Relaxed structures: P21 HfZrO4(001) [ferroelectric hafnia (100)] on R-3m CdCN2(01-12)

3 cells of HfZrO4(001) on 4 of CdCN2(01-12), with [110] along [2-1-10]; the film is strained by −1.0% and −1.6% in the plane and +1.2% along its normal. The learned potential PET-MAD placed the film on the substrate, for up to three pairs of terminations. DFT then relaxed up to 6 Å on each side of the interface, with the rest of the substrate held and the rest of the film rigid, and the same atoms of each slab alone.

The strained slab of P21 HfZrO4(001) [ferroelectric hafnia (100)] alone (24 Hf, 96 O and 24 Zr atoms), relaxed in r2SCAN+rVV10:
144
Lattice="-7.0657 0 0 -3.5329 -10.5452 0 0 0 34.56" pbc="T T F"
O -6.883 -0.785 6.87
O -3.452 -7.817 7.034
O -4.598 -4.535 6.969
O -8.108 -3.973 7.026
O -6.864 -6.827 7.169
O -3.334 -1.712 7.273
Zr -2.894 -3.868 7.771
Zr -8.677 -7.546 7.91
Zr -6.394 -4.609 7.884
Zr -1.453 -0.888 7.942
Zr -5.206 -0.952 7.995
Zr -5.104 -7.675 8.066
O -5.679 -9.616 8.47
O -8.528 -9.516 8.529
O -2.359 -5.871 8.645
O -5.936 -2.734 8.632
O -5.344 -6.006 9.267
O -1.797 -2.35 9.315
O -6.956 -0.592 9.504
O -7.261 -7.674 9.586
O -3.681 -4.04 9.635
O -3.753 -7.937 9.783
O -7.321 -4.459 9.868
O -4.086 -0.934 9.873
Hf -7.113 -9.544 10.325
Hf -3.475 -5.882 10.47
Hf -6.995 -2.498 10.47
Hf -3.473 -9.596 10.877
Hf -6.872 -6.126 10.899
Hf -3.324 -2.528 10.895
O -5.414 -10.137 11.277
O -8.888 -6.558 11.404
O -5.341 -3.034 11.443
O -8.618 -9.622 11.714
O -5.01 -6.165 11.892
O -1.469 -2.637 11.912
O -3.294 -4.353 12.134
O -6.856 -0.809 12.148
O -6.83 -7.912 12.155
O -3.583 -8.425 12.638
O -7.116 -4.91 12.638
O -3.583 -1.395 12.638
Zr -8.662 -7.801 13.166
Zr -5.129 -4.285 13.166
Zr -1.596 -0.77 13.166
Zr -5.253 -7.678 13.506
Zr -1.72 -4.163 13.506
Zr -5.253 -0.648 13.506
O -5.867 -9.652 14.045
O -2.334 -6.137 14.045
O -5.867 -2.622 14.045
O -8.866 -9.357 14.588
O -5.333 -5.842 14.588
O -1.801 -2.327 14.588
O -7.104 -7.597 14.765
O -3.571 -4.082 14.765
O -7.104 -0.567 14.765
O -4.079 -7.893 15.296
O -7.612 -4.378 15.296
O -4.079 -0.863 15.296
Hf -7.031 -9.434 15.821
Hf -3.498 -5.918 15.821
Hf -7.031 -2.403 15.821
Hf -3.368 -9.565 16.164
Hf -6.901 -6.05 16.164
Hf -3.368 -2.535 16.164
O -5.35 -10.146 16.685
O -8.883 -6.631 16.685
O -5.35 -3.116 16.685
O -8.587 -9.646 17.213
O -5.054 -6.13 17.213
O -1.521 -2.615 17.213
O -6.821 -7.889 17.399
O -3.288 -4.374 17.399
O -6.821 -0.859 17.399
O -3.582 -8.426 17.946
O -7.115 -4.911 17.946
O -3.582 -1.396 17.946
Zr -8.661 -7.801 18.475
Zr -5.128 -4.286 18.475
Zr -1.595 -0.771 18.475
Zr -5.252 -7.679 18.815
Zr -1.719 -4.164 18.815
Zr -5.252 -0.649 18.815
O -5.866 -9.653 19.354
O -2.333 -6.138 19.354
O -5.866 -2.623 19.354
O -8.866 -9.358 19.897
O -5.333 -5.843 19.897
O -1.8 -2.328 19.897
O -7.103 -7.598 20.074
O -3.57 -4.082 20.074
O -7.103 -0.567 20.074
O -4.078 -7.894 20.605
O -7.611 -4.379 20.605
O -4.078 -0.864 20.605
Hf -7.03 -9.434 21.13
Hf -3.497 -5.919 21.13
Hf -7.03 -2.404 21.13
Hf -3.367 -9.566 21.473
Hf -6.9 -6.051 21.473
Hf -3.367 -2.536 21.473
O -5.349 -10.147 21.994
O -8.882 -6.632 21.994
O -5.349 -3.117 21.994
O -8.593 -9.648 22.481
O -5.06 -6.133 22.481
O -1.527 -2.618 22.481
O -6.836 -7.879 22.779
O -3.303 -4.364 22.779
O -6.836 -0.849 22.779
O -3.563 -8.372 23.233
O -7.096 -4.857 23.233
O -3.563 -1.342 23.233
Zr -8.687 -7.807 23.813
Zr -5.155 -4.292 23.813
Zr -1.622 -0.777 23.813
Zr -5.238 -7.7 24.118
Zr -1.705 -4.185 24.118
Zr -5.238 -0.67 24.118
O -5.725 -9.628 24.731
O -2.192 -6.113 24.731
O -5.725 -2.598 24.731
O -8.809 -9.415 25.091
O -5.277 -5.9 25.091
O -1.744 -2.385 25.091
O -7.048 -7.653 25.616
O -3.515 -4.138 25.616
O -7.048 -0.623 25.616
O -3.843 -7.852 25.876
O -7.376 -4.337 25.876
O -3.843 -0.822 25.876
Hf -7.045 -9.513 26.559
Hf -3.512 -5.997 26.559
Hf -7.045 -2.482 26.559
Hf -3.406 -9.532 26.769
Hf -6.939 -6.017 26.769
Hf -3.406 -2.502 26.769
O -5.287 -9.634 27.507
O -8.82 -6.119 27.507
O -5.287 -2.604 27.507
O -8.721 -9.469 27.697
O -5.188 -5.954 27.697
O -1.655 -2.439 27.697

The interface (28 C, 28 Cd, 24 Hf, 56 N, 96 O and 24 Zr atoms), relaxed in r2SCAN+rVV10:
256
Lattice="-7.0657 0 0 -3.5329 -10.5452 0 0 0 53.76" pbc="T T F"
N -8.829 -8.666 6.83
N -5.296 -8.666 6.83
N -5.296 -3.394 6.83
N -1.763 -3.394 6.83
C -8.829 -9.841 7.142
C -5.296 -9.841 7.142
C -5.296 -4.569 7.142
C -1.764 -4.569 7.142
Cd -7.062 -7.275 7.228
Cd -3.53 -7.275 7.228
Cd -7.062 -2.002 7.228
Cd -3.53 -2.002 7.228
N -8.83 -5.762 7.479
N -5.297 -5.762 7.479
N -5.297 -0.49 7.479
N -1.764 -0.49 7.479
N -7.067 -7.413 9.581
N -3.534 -7.413 9.581
N -7.067 -2.14 9.581
N -3.534 -2.14 9.581
Cd -8.833 -5.924 9.917
Cd -5.3 -5.924 9.917
Cd -5.3 -0.651 9.917
Cd -1.767 -0.651 9.917
C -7.066 -8.567 9.989
C -3.533 -8.567 9.989
C -7.066 -3.294 9.989
C -3.533 -3.294 9.989
N -7.065 -9.723 10.396
N -3.532 -9.723 10.396
N -7.065 -4.451 10.396
N -3.532 -4.451 10.396
N -8.832 -6.237 12.278
N -5.299 -6.237 12.278
N -5.299 -0.964 12.278
N -1.766 -0.964 12.278
Cd -7.066 -10.007 12.754
Cd -3.533 -10.007 12.754
C -8.832 -7.371 12.754
C -5.299 -7.371 12.754
Cd -7.066 -4.734 12.754
Cd -3.533 -4.734 12.754
C -5.299 -2.098 12.754
C -1.766 -2.098 12.754
N -8.832 -8.505 13.23
N -5.299 -8.505 13.23
N -5.299 -3.232 13.23
N -1.766 -3.232 13.23
N -7.066 -10.325 15.1
N -3.533 -10.325 15.1
N -7.066 -5.053 15.1
N -3.533 -5.053 15.1
Cd -8.832 -8.823 15.575
Cd -5.299 -8.823 15.575
C -7.066 -6.187 15.575
C -3.533 -6.187 15.575
Cd -5.299 -3.551 15.575
Cd -1.766 -3.551 15.575
C -7.066 -0.914 15.575
C -3.533 -0.914 15.575
N -7.066 -7.321 16.051
N -3.533 -7.321 16.051
N -7.066 -2.049 16.051
N -3.533 -2.049 16.051
N -8.832 -9.142 17.921
N -5.299 -9.142 17.921
N -5.299 -3.869 17.921
N -1.766 -3.869 17.921
C -8.832 -10.276 18.397
C -5.299 -10.276 18.397
Cd -7.066 -7.64 18.397
Cd -3.533 -7.64 18.397
C -5.299 -5.003 18.397
C -1.766 -5.003 18.397
Cd -7.066 -2.367 18.397
Cd -3.533 -2.367 18.397
N -8.832 -6.138 18.873
N -5.299 -6.138 18.873
N -5.299 -0.865 18.873
N -1.766 -0.865 18.873
N -7.077 -2.725 20.722
N -3.528 -2.721 20.711
N -7.067 -7.915 20.761
N -3.525 -7.897 20.777
C -7.054 -9.089 21.134
Cd -5.31 -1.174 21.137
C -3.534 -9.07 21.16
Cd -1.753 -1.203 21.188
Cd -8.821 -6.443 21.27
Cd -5.308 -6.448 21.253
C -7.072 -3.822 21.264
C -3.533 -3.795 21.285
N -7.048 -10.255 21.498
N -3.539 -10.233 21.535
N -7.068 -4.927 21.809
N -3.536 -4.895 21.849
N -5.24 -1.469 23.381
N -1.763 -1.563 23.475
N -8.805 -6.671 23.699
N -5.292 -6.749 23.653
Cd -10.562 -10.479 23.948
C -5.299 -7.971 23.885
C -8.792 -7.893 23.946
Cd -3.54 -0.004 23.884
Cd -3.561 -5.3 24.026
N -5.305 -9.166 24.063
N -8.787 -9.086 24.144
Cd -7.008 -5.309 24.13
C -5.522 -2.442 24.062
C -1.803 -2.3 24.442
N -5.824 -3.378 24.791
N -1.822 -3.002 25.451
O -3.57 -4.918 26.122
O -6.863 -0.969 26.068
O -6.908 -8.184 26.242
O -7.184 -5.01 26.341
O -3.691 -1.114 26.285
O -3.583 -8.297 26.399
Hf -6.971 -2.933 26.753
Hf -6.977 -9.897 27.191
Hf -3.443 -6.523 27.242
Hf -3.344 -2.992 27.154
Hf -3.394 -10.018 27.39
Hf -6.934 -6.597 27.442
O -5.303 -3.37 27.794
O -5.266 -10.384 27.977
O -8.793 -6.904 28.075
O -1.482 -3.01 28.16
O -8.612 -10.013 28.343
O -5.072 -6.568 28.38
O -3.297 -4.724 28.694
O -6.844 -8.328 28.838
O -6.831 -1.209 28.752
O -3.533 -1.721 29.022
O -3.533 -8.685 29.155
O -7.051 -5.232 29.164
Zr -5.112 -4.675 29.679
Zr -1.576 -1.23 29.687
Zr -8.658 -8.239 29.805
Zr -1.693 -4.612 30.015
Zr -5.216 -1.121 30.017
Zr -5.226 -8.133 30.091
O -5.802 -10.107 30.616
O -2.279 -6.542 30.628
O -5.804 -3.041 30.587
O -8.835 -9.829 31.108
O -5.296 -6.274 31.091
O -1.759 -2.787 31.057
O -3.544 -4.518 31.341
O -7.078 -8.049 31.382
O -7.07 -1.023 31.359
O -4.039 -8.338 31.854
O -7.572 -4.823 31.854
O -4.039 -1.308 31.854
Hf -6.99 -9.879 32.379
Hf -3.458 -6.364 32.379
Hf -6.99 -2.849 32.379
Hf -10.393 -10.011 32.722
Hf -6.86 -6.495 32.722
Hf -3.327 -2.981 32.722
O -8.842 -7.077 33.243
O -5.309 -3.562 33.243
O -1.777 -0.046 33.243
O -8.547 -10.091 33.771
O -5.014 -6.576 33.771
O -1.481 -3.061 33.771
O -6.781 -8.334 33.957
O -3.248 -4.819 33.957
O -6.781 -1.304 33.957
O -3.542 -8.871 34.504
O -7.075 -5.356 34.504
O -3.542 -1.841 34.504
Zr -8.62 -8.247 35.033
Zr -5.088 -4.731 35.033
Zr -1.555 -1.216 35.033
Zr -5.212 -8.124 35.373
Zr -1.679 -4.609 35.373
Zr -5.212 -1.094 35.373
O -5.826 -10.098 35.912
O -2.293 -6.583 35.912
O -5.826 -3.068 35.912
O -8.825 -9.803 36.455
O -5.292 -6.288 36.455
O -1.759 -2.773 36.455
O -7.063 -8.043 36.632
O -3.53 -4.528 36.632
O -7.063 -1.013 36.632
O -4.038 -8.339 37.163
O -7.571 -4.824 37.163
O -4.038 -1.309 37.163
Hf -6.99 -9.88 37.688
Hf -3.457 -6.364 37.688
Hf -6.99 -2.849 37.688
Hf -10.393 -10.011 38.031
Hf -6.86 -6.496 38.031
Hf -3.327 -2.981 38.031
O -8.841 -7.077 38.552
O -5.309 -3.562 38.552
O -1.776 -0.047 38.552
O -8.546 -10.091 39.079
O -5.013 -6.577 39.079
O -1.48 -3.061 39.079
O -6.78 -8.335 39.266
O -3.247 -4.82 39.266
O -6.78 -1.305 39.266
O -3.541 -8.872 39.813
O -7.074 -5.357 39.813
O -3.541 -1.842 39.813
Zr -8.62 -8.247 40.342
Zr -5.087 -4.732 40.342
Zr -1.554 -1.217 40.342
Zr -5.211 -8.125 40.682
Zr -1.678 -4.61 40.682
Zr -5.211 -1.095 40.682
O -5.825 -10.099 41.221
O -2.292 -6.584 41.221
O -5.825 -3.069 41.221
O -8.828 -9.816 41.712
O -5.295 -6.301 41.712
O -1.762 -2.786 41.712
O -7.06 -8.061 42.018
O -3.527 -4.546 42.018
O -7.06 -1.031 42.018
O -3.975 -8.329 42.441
O -7.508 -4.814 42.441
O -3.975 -1.299 42.441
Hf -6.998 -9.912 43.021
Hf -3.466 -6.397 43.021
Hf -6.998 -2.882 43.021
Hf -10.415 -10.002 43.343
Hf -6.883 -6.487 43.343
Hf -3.35 -2.972 43.343
O -5.292 -10.408 43.956
O -8.825 -6.893 43.956
O -5.292 -3.378 43.956
O -8.6 -10.06 44.286
O -5.067 -6.545 44.286
O -1.534 -3.03 44.286
O -6.856 -8.274 44.793
O -3.324 -4.759 44.793
O -6.856 -1.244 44.793
O -3.481 -8.633 45.078
O -7.013 -5.118 45.078
O -3.481 -1.603 45.078
Zr -8.698 -8.274 45.782
Zr -5.165 -4.759 45.782
Zr -1.632 -1.244 45.782
Zr -5.19 -8.179 45.945
Zr -1.657 -4.664 45.945
Zr -5.19 -1.149 45.945
O -5.292 -10.047 46.75
O -8.825 -6.532 46.75
O -5.292 -3.017 46.75
O -8.651 -9.971 46.918
O -5.118 -6.456 46.918
O -1.585 -2.941 46.918

The strained slab of P21 HfZrO4(001) [ferroelectric hafnia (100)] alone (24 Hf, 96 O and 24 Zr atoms), relaxed in r2SCAN+rVV10:
144
Lattice="-7.0657 0 0 -3.5329 -10.5452 0 0 0 34.56" pbc="T T F"
O -6.891 -8.18 6.902
O -3.358 -4.665 6.902
O -6.891 -1.15 6.902
O -3.524 -8.277 7.102
O -7.056 -4.762 7.102
O -3.524 -1.247 7.102
Hf -6.952 -9.914 7.842
Hf -3.419 -6.399 7.842
Hf -6.952 -2.883 7.842
Hf -3.404 -10.026 8.04
Hf -6.937 -6.511 8.04
Hf -3.404 -2.996 8.04
O -5.263 -10.344 8.725
O -8.796 -6.829 8.725
O -5.263 -3.314 8.725
O -8.604 -10.03 8.977
O -5.071 -6.515 8.978
O -1.538 -3 8.977
O -6.845 -8.277 9.51
O -3.312 -4.762 9.51
O -6.845 -1.247 9.51
O -3.521 -8.719 9.874
O -7.054 -5.204 9.874
O -3.521 -1.688 9.873
Zr -8.651 -8.233 10.474
Zr -5.118 -4.718 10.474
Zr -1.585 -1.203 10.474
Zr -5.225 -8.154 10.779
Zr -1.692 -4.639 10.779
Zr -5.225 -1.124 10.779
O -5.799 -10.082 11.365
O -2.266 -6.567 11.365
O -5.799 -3.052 11.365
O -8.825 -9.824 11.815
O -5.292 -6.309 11.815
O -1.759 -2.794 11.815
O -7.078 -8.052 12.109
O -3.545 -4.537 12.109
O -7.078 -1.022 12.109
O -4.043 -8.345 12.599
O -7.575 -4.83 12.599
O -4.043 -1.315 12.599
Hf -6.994 -9.886 13.124
Hf -3.461 -6.371 13.124
Hf -6.994 -2.856 13.124
Hf -10.397 -10.018 13.467
Hf -6.864 -6.503 13.467
Hf -3.331 -2.988 13.467
O -8.846 -7.084 13.988
O -5.313 -3.569 13.988
O -1.78 -0.054 13.988
O -8.551 -10.098 14.516
O -5.018 -6.583 14.516
O -1.485 -3.068 14.516
O -6.784 -8.341 14.702
O -3.252 -4.826 14.702
O -6.784 -1.311 14.702
O -3.546 -8.878 15.249
O -7.079 -5.363 15.249
O -3.546 -1.848 15.249
Zr -8.624 -8.254 15.778
Zr -5.091 -4.739 15.778
Zr -1.558 -1.224 15.778
Zr -5.216 -8.131 16.118
Zr -1.683 -4.616 16.118
Zr -5.216 -1.101 16.118
O -5.829 -10.106 16.657
O -2.296 -6.591 16.657
O -5.829 -3.075 16.657
O -8.829 -9.81 17.2
O -5.296 -6.295 17.2
O -1.763 -2.78 17.2
O -7.067 -8.05 17.377
O -3.534 -4.535 17.377
O -7.067 -1.02 17.377
O -4.042 -8.346 17.908
O -7.575 -4.831 17.908
O -4.042 -1.316 17.908
Hf -6.993 -9.887 18.433
Hf -3.461 -6.372 18.433
Hf -6.993 -2.857 18.433
Hf -10.396 -10.019 18.776
Hf -6.863 -6.504 18.776
Hf -3.33 -2.989 18.776
O -8.845 -7.085 19.297
O -5.312 -3.57 19.297
O -1.78 -0.054 19.297
O -8.55 -10.099 19.825
O -5.017 -6.584 19.825
O -1.484 -3.069 19.825
O -6.784 -8.342 20.011
O -3.251 -4.827 20.011
O -6.784 -1.312 20.011
O -3.545 -8.879 20.558
O -7.078 -5.364 20.558
O -3.545 -1.849 20.558
Zr -8.623 -8.255 21.087
Zr -5.09 -4.739 21.087
Zr -1.558 -1.224 21.087
Zr -5.215 -8.132 21.427
Zr -1.682 -4.617 21.427
Zr -5.215 -1.102 21.427
O -5.829 -10.106 21.966
O -2.296 -6.591 21.966
O -5.829 -3.076 21.966
O -8.832 -9.823 22.457
O -5.299 -6.308 22.457
O -1.766 -2.793 22.457
O -7.064 -8.068 22.763
O -3.531 -4.553 22.763
O -7.064 -1.038 22.763
O -3.979 -8.336 23.186
O -7.512 -4.821 23.186
O -3.979 -1.306 23.186
Hf -7.002 -9.919 23.767
Hf -3.47 -6.404 23.767
Hf -7.002 -2.889 23.767
Hf -3.353 -10.009 24.088
Hf -6.886 -6.494 24.088
Hf -3.354 -2.979 24.088
O -5.296 -10.415 24.701
O -8.829 -6.9 24.701
O -5.296 -3.385 24.701
O -8.603 -10.067 25.031
O -5.07 -6.552 25.031
O -1.538 -3.037 25.031
O -6.86 -8.281 25.538
O -3.327 -4.766 25.538
O -6.86 -1.251 25.538
O -3.485 -8.64 25.823
O -7.017 -5.125 25.823
O -3.485 -1.61 25.823
Zr -8.702 -8.281 26.527
Zr -5.169 -4.766 26.527
Zr -1.636 -1.251 26.527
Zr -5.193 -8.186 26.69
Zr -1.661 -4.671 26.69
Zr -5.194 -1.156 26.69
O -5.296 -10.055 27.495
O -8.829 -6.539 27.495
O -5.296 -3.024 27.495
O -8.655 -9.978 27.663
O -5.122 -6.463 27.663
O -1.589 -2.948 27.663
